Relaxed structures from a DFT study of SiHI adsorbed on Si-terminated CoSi2(111)

They can include metastable forms and reference structures, such as a clean host or a free molecule. Learned potentials proposed many of the starting structures, and made any amorphous part.

A slab (Co36HISi73), relaxed in rev-vdW-DF2 with the first 54 atoms held:
111
Lattice="11.3475 0 0 -5.6737 9.8272 0 0 0 27.5" pbc="T T F"
Si 0 2.184 6
Si 3.783 2.184 6
Si 7.565 2.184 6
Si -1.891 5.46 6
Si 1.891 5.46 6
Si 5.674 5.46 6
Si -3.782 8.735 6
Si 0 8.735 6
Si 3.783 8.735 6
Co 1.891 1.092 6.772
Co 5.674 1.092 6.772
Co 9.456 1.092 6.772
Co 0 4.368 6.772
Co 3.783 4.368 6.772
Co 7.565 4.368 6.772
Co -1.891 7.643 6.772
Co 1.891 7.643 6.772
Co 5.674 7.643 6.772
Si 0 0 7.544
Si 3.783 0 7.544
Si 7.565 0 7.544
Si -1.891 3.276 7.544
Si 1.891 3.276 7.544
Si 5.674 3.276 7.544
Si -3.783 6.552 7.544
Si 0 6.552 7.544
Si 3.783 6.552 7.544
Si 1.891 1.092 9.088
Si 5.674 1.092 9.088
Si 9.456 1.092 9.088
Si 0 4.368 9.088
Si 3.783 4.368 9.088
Si 7.565 4.368 9.088
Si -1.891 7.643 9.088
Si 1.891 7.643 9.088
Si 5.674 7.643 9.088
Co 0 0 9.861
Co 3.783 0 9.861
Co 7.565 0 9.861
Co -1.891 3.276 9.861
Co 1.891 3.276 9.861
Co 5.674 3.276 9.861
Co -3.783 6.552 9.861
Co 0 6.552 9.861
Co 3.783 6.552 9.861
Si 0 2.184 10.633
Si 3.783 2.184 10.633
Si 7.565 2.184 10.633
Si -1.891 5.46 10.633
Si 1.891 5.46 10.633
Si 5.674 5.46 10.633
Si -3.782 8.735 10.633
Si 0 8.735 10.633
Si 3.783 8.735 10.633
Si -1.866 3.257 12.195
Si 1.923 3.255 12.194
Si 5.702 3.256 12.189
Si -3.756 6.535 12.185
Si 0.027 6.541 12.195
Si 3.811 6.536 12.191
Si -5.649 9.809 12.188
Si -1.862 9.812 12.193
Si 1.916 9.811 12.182
Co 0.027 2.166 12.937
Co 3.813 2.168 12.942
Co 7.588 2.166 12.945
Co -1.868 5.447 12.936
Co 1.917 5.442 12.931
Co 5.699 5.442 12.941
Co -3.76 8.72 12.937
Co 0.027 8.726 12.949
Co 3.804 8.721 12.943
Si 1.916 1.079 13.713
Si 5.694 1.079 13.732
Si 9.477 1.079 13.71
Si 0.02 4.356 13.709
Si 3.803 4.356 13.715
Si 7.586 4.355 13.711
Si -1.869 7.635 13.711
Si 1.911 7.63 13.713
Si 5.695 7.63 13.703
Si 1.911 5.448 15.244
Si -1.877 5.45 15.25
Si 5.688 5.464 15.245
Si -3.772 8.721 15.246
Si 3.816 8.711 15.246
Si 0.019 2.168 15.25
Si 3.805 2.178 15.253
Si 7.576 2.163 15.252
Si 0.028 8.746 15.267
Co 1.913 1.09 16.02
Co 9.463 1.077 16.015
Co 7.571 4.349 16.016
Co 0.019 4.358 16.012
Co 3.795 4.356 16.024
Co -1.867 7.636 16.014
Co 1.904 7.629 16.016
Co 5.692 7.633 16.015
Co 5.67 1.101 16.093
Si -1.867 3.279 16.657
Si 1.892 3.276 16.696
Si 5.661 3.325 16.718
Si -3.763 6.545 16.689
Si 0.011 6.533 16.682
Si 3.789 6.541 16.688
Si -5.655 9.823 16.689
Si -1.923 9.796 16.675
Si 1.958 9.751 16.746
Si 6.274 1.276 18.247
H 7.279 2.123 18.96
I 4.858 0.302 20.034

A slab (Co36HISi73), relaxed in rev-vdW-DF2 with the first 54 atoms held:
111
Lattice="11.3475 0 0 -5.6737 9.8272 0 0 0 27.5" pbc="T T F"
Si 0 2.184 6
Si 3.783 2.184 6
Si 7.565 2.184 6
Si -1.891 5.46 6
Si 1.891 5.46 6
Si 5.674 5.46 6
Si -3.782 8.735 6
Si 0 8.735 6
Si 3.783 8.735 6
Co 1.891 1.092 6.772
Co 5.674 1.092 6.772
Co 9.456 1.092 6.772
Co 0 4.368 6.772
Co 3.783 4.368 6.772
Co 7.565 4.368 6.772
Co -1.891 7.643 6.772
Co 1.891 7.643 6.772
Co 5.674 7.643 6.772
Si 0 0 7.544
Si 3.783 0 7.544
Si 7.565 0 7.544
Si -1.891 3.276 7.544
Si 1.891 3.276 7.544
Si 5.674 3.276 7.544
Si -3.783 6.552 7.544
Si 0 6.552 7.544
Si 3.783 6.552 7.544
Si 1.891 1.092 9.088
Si 5.674 1.092 9.088
Si 9.456 1.092 9.088
Si 0 4.368 9.088
Si 3.783 4.368 9.088
Si 7.565 4.368 9.088
Si -1.891 7.643 9.088
Si 1.891 7.643 9.088
Si 5.674 7.643 9.088
Co 0 0 9.861
Co 3.783 0 9.861
Co 7.565 0 9.861
Co -1.891 3.276 9.861
Co 1.891 3.276 9.861
Co 5.674 3.276 9.861
Co -3.783 6.552 9.861
Co 0 6.552 9.861
Co 3.783 6.552 9.861
Si 0 2.184 10.633
Si 3.783 2.184 10.633
Si 7.565 2.184 10.633
Si -1.891 5.46 10.633
Si 1.891 5.46 10.633
Si 5.674 5.46 10.633
Si -3.782 8.735 10.633
Si 0 8.735 10.633
Si 3.783 8.735 10.633
Si -1.869 3.257 12.195
Si 1.925 3.259 12.194
Si 5.702 3.258 12.193
Si -3.755 6.537 12.186
Si 0.029 6.54 12.195
Si 3.81 6.54 12.188
Si -5.646 9.811 12.191
Si -1.86 9.812 12.189
Si 1.917 9.814 12.182
Co 0.028 2.17 12.931
Co 3.811 2.166 12.942
Co 7.586 2.165 12.95
Co -1.868 5.446 12.936
Co 1.92 5.446 12.938
Co 5.698 5.448 12.937
Co -3.754 8.722 12.94
Co 0.027 8.724 12.945
Co 3.805 8.724 12.943
Si 1.912 1.08 13.715
Si 5.694 1.081 13.733
Si 9.478 1.081 13.712
Si 0.02 4.356 13.709
Si 3.806 4.353 13.713
Si 7.584 4.353 13.71
Si -1.87 7.632 13.71
Si 1.913 7.632 13.71
Si 5.696 7.631 13.703
Si 0.019 2.173 15.244
Si -1.876 5.452 15.25
Si 5.691 5.458 15.245
Si -3.78 8.721 15.245
Si 3.821 8.718 15.246
Si 3.798 2.168 15.253
Si 7.568 2.154 15.268
Si 1.914 5.451 15.25
Si 0.024 8.737 15.253
Co 1.907 1.087 16.024
Co 9.475 1.088 16.015
Co 3.795 4.349 16.02
Co 0.018 4.356 16.012
Co 7.583 4.35 16.014
Co -1.872 7.648 16.015
Co 1.908 7.644 16.014
Co 5.691 7.633 16.015
Co 5.662 1.091 16.094
Si 0.012 -0.001 16.688
Si -1.87 3.276 16.681
Si 1.891 3.275 16.697
Si 5.685 3.319 16.675
Si -3.767 6.538 16.688
Si 0.009 6.529 16.657
Si 3.795 6.537 16.689
Si -1.94 9.814 16.715
Si 1.991 9.807 16.745
Si 5.831 0.484 18.249
H -0.095 9.022 18.963
I 5.981 2.205 20.028

A slab (Co36HISi73), relaxed in rev-vdW-DF2 with the first 54 atoms held:
111
Lattice="11.3475 0 0 -5.6737 9.8272 0 0 0 27.5" pbc="T T F"
Si 0 2.184 6
Si 3.783 2.184 6
Si 7.565 2.184 6
Si -1.891 5.46 6
Si 1.891 5.46 6
Si 5.674 5.46 6
Si -3.782 8.735 6
Si 0 8.735 6
Si 3.783 8.735 6
Co 1.891 1.092 6.772
Co 5.674 1.092 6.772
Co 9.456 1.092 6.772
Co 0 4.368 6.772
Co 3.783 4.368 6.772
Co 7.565 4.368 6.772
Co -1.891 7.643 6.772
Co 1.891 7.643 6.772
Co 5.674 7.643 6.772
Si 0 0 7.544
Si 3.783 0 7.544
Si 7.565 0 7.544
Si -1.891 3.276 7.544
Si 1.891 3.276 7.544
Si 5.674 3.276 7.544
Si -3.783 6.552 7.544
Si 0 6.552 7.544
Si 3.783 6.552 7.544
Si 1.891 1.092 9.088
Si 5.674 1.092 9.088
Si 9.456 1.092 9.088
Si 0 4.368 9.088
Si 3.783 4.368 9.088
Si 7.565 4.368 9.088
Si -1.891 7.643 9.088
Si 1.891 7.643 9.088
Si 5.674 7.643 9.088
Co 0 0 9.861
Co 3.783 0 9.861
Co 7.565 0 9.861
Co -1.891 3.276 9.861
Co 1.891 3.276 9.861
Co 5.674 3.276 9.861
Co -3.783 6.552 9.861
Co 0 6.552 9.861
Co 3.783 6.552 9.861
Si 0 2.184 10.633
Si 3.783 2.184 10.633
Si 7.565 2.184 10.633
Si -1.891 5.46 10.633
Si 1.891 5.46 10.633
Si 5.674 5.46 10.633
Si -3.782 8.735 10.633
Si 0 8.735 10.633
Si 3.783 8.735 10.633
Si -1.862 3.261 12.185
Si 1.912 3.272 12.18
Si 5.695 3.26 12.181
Si -3.756 6.545 12.183
Si 0.028 6.537 12.185
Si 3.799 6.537 12.192
Si -1.856 9.808 12.192
Si 1.917 9.809 12.188
Si 5.678 9.817 12.198
Co 3.801 2.169 12.932
Co 7.588 2.17 12.927
Co -1.87 5.447 12.924
Co 5.704 5.449 12.918
Co -3.765 8.732 12.927
Co 0.024 2.178 12.953
Co 1.91 5.458 12.967
Co 0.041 8.712 12.967
Co 3.783 8.712 12.973
Si 1.91 1.09 13.714
Si 5.698 1.085 13.704
Si 9.474 1.087 13.716
Si 0.015 4.361 13.724
Si 3.806 4.357 13.689
Si 7.582 4.352 13.696
Si -1.876 7.636 13.698
Si 5.692 7.633 13.706
Si 1.906 7.621 13.791
Si 3.823 2.166 15.228
Si 7.574 2.182 15.228
Si 5.718 5.44 15.209
Si -1.931 5.451 15.206
Si -3.78 8.759 15.23
Si 0.025 2.216 15.274
Si 1.897 5.414 15.266
Si 0.021 8.742 15.271
Si 3.775 8.715 15.293
Co 1.906 1.115 16.028
Co 5.691 1.082 16.023
Co 9.474 1.085 16.02
Co 3.809 4.348 15.98
Co 7.578 4.362 16.021
Co 5.702 7.646 16.015
Co -1.915 7.655 15.999
Co -0.051 4.397 16.091
Co 1.887 7.592 16.182
Si 3.9 6.492 16.621
Si -0.129 6.565 16.596
Si 0.016 0.005 16.67
Si 3.778 0.006 16.674
Si 7.585 0.056 16.681
Si 9.414 3.245 16.694
Si 5.694 3.275 16.686
Si 7.562 6.544 16.693
Si 2.009 3.237 16.834
Si 0.583 4.492 18.202
I 1.766 6.914 18.829
H -0.025 4.245 19.548

A slab (Co36HISi73), relaxed in rev-vdW-DF2 with the first 54 atoms held:
111
Lattice="11.3475 0 0 -5.6737 9.8272 0 0 0 27.5" pbc="T T F"
Si 0 2.184 6
Si 3.783 2.184 6
Si 7.565 2.184 6
Si -1.891 5.46 6
Si 1.891 5.46 6
Si 5.674 5.46 6
Si -3.782 8.735 6
Si 0 8.735 6
Si 3.783 8.735 6
Co 1.891 1.092 6.772
Co 5.674 1.092 6.772
Co 9.456 1.092 6.772
Co 0 4.368 6.772
Co 3.783 4.368 6.772
Co 7.565 4.368 6.772
Co -1.891 7.643 6.772
Co 1.891 7.643 6.772
Co 5.674 7.643 6.772
Si 0 0 7.544
Si 3.783 0 7.544
Si 7.565 0 7.544
Si -1.891 3.276 7.544
Si 1.891 3.276 7.544
Si 5.674 3.276 7.544
Si -3.783 6.552 7.544
Si 0 6.552 7.544
Si 3.783 6.552 7.544
Si 1.891 1.092 9.088
Si 5.674 1.092 9.088
Si 9.456 1.092 9.088
Si 0 4.368 9.088
Si 3.783 4.368 9.088
Si 7.565 4.368 9.088
Si -1.891 7.643 9.088
Si 1.891 7.643 9.088
Si 5.674 7.643 9.088
Co 0 0 9.861
Co 3.783 0 9.861
Co 7.565 0 9.861
Co -1.891 3.276 9.861
Co 1.891 3.276 9.861
Co 5.674 3.276 9.861
Co -3.783 6.552 9.861
Co 0 6.552 9.861
Co 3.783 6.552 9.861
Si 0 2.184 10.633
Si 3.783 2.184 10.633
Si 7.565 2.184 10.633
Si -1.891 5.46 10.633
Si 1.891 5.46 10.633
Si 5.674 5.46 10.633
Si -3.782 8.735 10.633
Si 0 8.735 10.633
Si 3.783 8.735 10.633
Si -1.864 3.259 12.193
Si 1.915 3.259 12.193
Si 5.708 3.257 12.195
Si -3.752 6.539 12.187
Si 0.029 6.537 12.186
Si 3.812 6.54 12.195
Si -5.647 9.813 12.189
Si -1.861 9.811 12.19
Si 1.922 9.814 12.183
Co 0.022 2.168 12.941
Co 3.807 2.17 12.931
Co -1.865 5.449 12.937
Co 1.915 5.445 12.936
Co 5.704 5.447 12.936
Co -3.758 8.725 12.94
Co 0.03 8.722 12.943
Co 3.808 8.725 12.945
Co 7.594 2.164 12.95
Si 1.912 1.081 13.716
Si 5.693 1.081 13.71
Si 9.479 1.081 13.734
Si 0.02 4.354 13.713
Si 3.805 4.356 13.709
Si 7.589 4.352 13.711
Si -1.871 7.632 13.704
Si 1.912 7.631 13.71
Si 5.695 7.633 13.71
Si 3.804 2.174 15.244
Si -1.869 5.459 15.246
Si 1.91 5.452 15.249
Si 5.701 5.452 15.25
Si -3.744 8.722 15.245
Si 0.001 8.717 15.246
Si 0.026 2.17 15.251
Si 7.602 2.154 15.269
Si 3.799 8.738 15.254
Co 1.912 1.09 16.025
Co 5.692 1.087 16.012
Co 7.584 4.35 16.015
Co 0.025 4.351 16.02
Co 3.803 4.357 16.011
Co -1.873 7.633 16.016
Co 1.912 7.646 16.013
Co 5.692 7.646 16.015
Co 9.507 1.093 16.095
Si 3.797 -0.001 16.689
Si -1.871 3.319 16.676
Si 1.918 3.276 16.694
Si 5.679 3.277 16.686
Si -3.77 6.538 16.693
Si 0.015 6.538 16.688
Si 3.8 6.53 16.657
Si -5.595 9.814 16.712
Si 1.82 9.805 16.749
Si 9.321 0.491 18.25
H 3.925 9.033 18.962
I 9.174 2.211 20.03
